Relaxed structures: Fm-3m Al(100) on I4/mmm Y2BiO2(103)

12 cells of Al(100) on 3 of Y2BiO2(103), with [051] along [3-3-1]; the film is strained by +4.9% and +2.8% in the plane and −3.6% along its normal. The learned potential PET-MAD placed the film on the substrate, for up to three pairs of terminations. DFT then relaxed up to 6 Å on each side of the interface, with the rest of the substrate held and the rest of the film rigid, and the same atoms of each slab alone.

The interface (Al72Bi12O24Y24), relaxed in r2SCAN+rVV10:
132
Lattice="-5.7828 -8.8509 0 5.7828 -8.8509 0 0 0 35.84" pbc="T T F"
O 0 -14.027 6.983
O -1.928 -5.176 6.983
O 1.927 -5.176 6.983
Y -1.93 -13.205 7.674
Y 1.925 -13.205 7.674
Y -0.003 -4.354 7.674
Bi -3.87 -10.262 7.792
Bi -0.015 -10.262 7.792
Bi 3.84 -10.262 7.792
Y -0.002 -16.068 7.854
Y -1.93 -7.217 7.854
Y 1.925 -7.217 7.854
O -3.857 -6.386 8.492
O -0.002 -6.386 8.492
O 3.853 -6.386 8.492
O -0.001 -16.418 9.993
O -1.929 -7.567 9.993
O 1.926 -7.567 9.993
Bi 0.001 -12.671 10.68
Y -1.93 -9.69 10.69
Y 1.925 -9.69 10.69
Y -3.858 -6.745 10.729
Y -0.003 -6.745 10.729
Y 3.852 -6.745 10.729
Bi -1.927 -3.82 10.68
Bi 1.928 -3.82 10.68
Y -0.003 -0.839 10.69
O -3.857 -8.843 11.414
O -0.002 -8.843 11.414
O 3.853 -8.843 11.414
O -1.931 -10.127 12.889
O 1.93 -10.126 12.889
O 0 -1.297 12.884
Bi 0.002 -15.203 13.542
Y -1.926 -12.252 13.531
Y 1.927 -12.252 13.532
Y -3.86 -9.306 13.574
Y -0.001 -9.28 13.569
Y 3.859 -9.305 13.574
Bi -1.887 -6.378 13.637
Bi 1.889 -6.382 13.641
Y 0.001 -3.426 13.56
O -3.859 -11.434 14.314
O 0.001 -11.392 14.299
O 3.861 -11.432 14.314
O -1.898 -12.774 15.733
O 1.903 -12.772 15.735
O 0.002 -3.965 15.813
Y -3.895 -6.073 16.28
Y 3.903 -6.074 16.28
Y 0.001 -11.908 16.421
Y -1.937 -3.103 16.443
Y 1.942 -3.104 16.443
Bi 0.005 -0.089 16.506
Bi -1.954 -8.887 16.63
Bi 1.956 -8.884 16.637
Y 0.004 -6.018 16.568
O 0.005 -14.095 17.294
O -2.098 -5.246 17.328
O 2.107 -5.247 17.329
Al 0.012 -13.911 19.093
Al -2.629 -5.083 19.086
Al 2.657 -5.085 19.083
Al 0.019 -16.982 19.233
Al -2.899 -8.095 19.238
Al 2.94 -8.093 19.237
Al 0.02 -8.033 19.243
Al 0.016 -2.274 19.196
Al -2.817 -11.042 19.259
Al 2.858 -11.038 19.265
Al 0.021 -11.008 19.383
Al 0.015 -5.128 19.62
Al -1.401 -15.377 20.997
Al 1.44 -15.376 20.994
Al -1.446 -12.559 21.115
Al 1.484 -12.559 21.115
Al -4.335 -9.587 21.104
Al 4.374 -9.585 21.109
Al -1.449 -9.539 21.139
Al 1.488 -9.537 21.14
Al -1.515 -6.661 21.155
Al 1.551 -6.66 21.154
Al -1.47 -3.587 21.21
Al 1.508 -3.588 21.207
Al 0.021 -16.887 22.967
Al 0.02 -13.981 23.027
Al 0.02 -11.044 23.004
Al -2.913 -8.083 23.023
Al 0.02 -8.075 23.036
Al 2.952 -8.082 23.023
Al -2.865 -5.122 23.041
Al 0.02 -5.116 22.995
Al 2.904 -5.121 23.04
Al -2.841 -11.007 23.063
Al 2.88 -11.007 23.063
Al 0.02 -2.156 23.077
Al -1.426 -15.454 25.019
Al 1.466 -15.454 25.019
Al -1.426 -12.504 25.019
Al 1.466 -12.504 25.019
Al -4.317 -9.554 25.019
Al -1.426 -9.553 25.019
Al 1.466 -9.553 25.019
Al 4.357 -9.553 25.019
Al -1.426 -6.603 25.019
Al 1.466 -6.603 25.019
Al -1.426 -3.653 25.019
Al 1.466 -3.653 25.019
Al 0.019 -16.931 26.965
Al 0.019 -13.98 26.965
Al -2.873 -11.03 26.965
Al 0.019 -11.03 26.965
Al 2.91 -11.03 26.965
Al -2.872 -8.08 26.965
Al 0.019 -8.08 26.965
Al 2.91 -8.08 26.965
Al -2.872 -5.129 26.965
Al 0.019 -5.129 26.965
Al 2.91 -5.129 26.965
Al 0.019 -2.179 26.965
Al -1.429 -15.459 28.931
Al 1.462 -15.459 28.931
Al -1.429 -12.508 28.931
Al 1.462 -12.508 28.931
Al -4.321 -9.558 28.931
Al -1.429 -9.558 28.931
Al 1.462 -9.558 28.931
Al 4.353 -9.558 28.931
Al -1.429 -6.608 28.931
Al 1.462 -6.608 28.931
Al -1.429 -3.657 28.931
Al 1.462 -3.657 28.931

The strained slab of Fm-3m Al(100) alone (Al72), relaxed in r2SCAN+rVV10:
72
Lattice="-5.7828 -8.8509 0 5.7828 -8.8509 0 0 0 23.04" pbc="T T F"
Al 0.028 -16.863 6.639
Al 0.028 -13.913 6.639
Al -2.864 -10.962 6.639
Al 0.028 -10.962 6.639
Al 2.919 -10.962 6.639
Al -2.864 -8.012 6.639
Al 0.028 -8.012 6.639
Al 2.919 -8.012 6.639
Al -2.864 -5.062 6.639
Al 0.028 -5.062 6.639
Al 2.919 -5.062 6.639
Al 0.028 -2.111 6.639
Al -1.418 -15.388 8.592
Al 1.474 -15.388 8.592
Al -1.418 -12.437 8.592
Al 1.474 -12.437 8.592
Al -4.309 -9.487 8.592
Al -1.418 -9.487 8.592
Al 1.474 -9.487 8.592
Al 4.365 -9.487 8.592
Al -1.418 -6.537 8.592
Al 1.474 -6.537 8.592
Al -1.418 -3.586 8.592
Al 1.474 -3.586 8.592
Al 0.028 -16.862 10.497
Al 0.028 -13.912 10.497
Al -2.863 -10.962 10.497
Al 0.028 -10.962 10.497
Al 2.92 -10.962 10.497
Al -2.863 -8.011 10.497
Al 0.028 -8.011 10.497
Al 2.92 -8.011 10.497
Al -2.863 -5.061 10.497
Al 0.028 -5.061 10.497
Al 2.92 -5.061 10.497
Al 0.028 -2.111 10.497
Al -1.417 -15.386 12.498
Al 1.474 -15.386 12.498
Al -1.417 -12.436 12.498
Al 1.474 -12.436 12.498
Al -4.308 -9.486 12.498
Al -1.417 -9.486 12.498
Al 1.474 -9.486 12.498
Al 4.366 -9.486 12.498
Al -1.417 -6.535 12.498
Al 1.474 -6.535 12.498
Al -1.417 -3.585 12.498
Al 1.474 -3.585 12.498
Al 0.028 -16.863 14.445
Al 0.028 -13.913 14.445
Al -2.864 -10.962 14.445
Al 0.028 -10.962 14.445
Al 2.919 -10.962 14.445
Al -2.864 -8.012 14.445
Al 0.028 -8.012 14.445
Al 2.919 -8.012 14.445
Al -2.864 -5.062 14.445
Al 0.028 -5.062 14.445
Al 2.919 -5.062 14.445
Al 0.028 -2.111 14.445
Al -1.421 -15.391 16.41
Al 1.471 -15.391 16.41
Al -1.421 -12.44 16.41
Al 1.471 -12.44 16.41
Al -4.312 -9.49 16.41
Al -1.421 -9.49 16.41
Al 1.471 -9.49 16.41
Al 4.362 -9.49 16.41
Al -1.421 -6.54 16.41
Al 1.471 -6.54 16.41
Al -1.421 -3.59 16.41
Al 1.471 -3.59 16.41
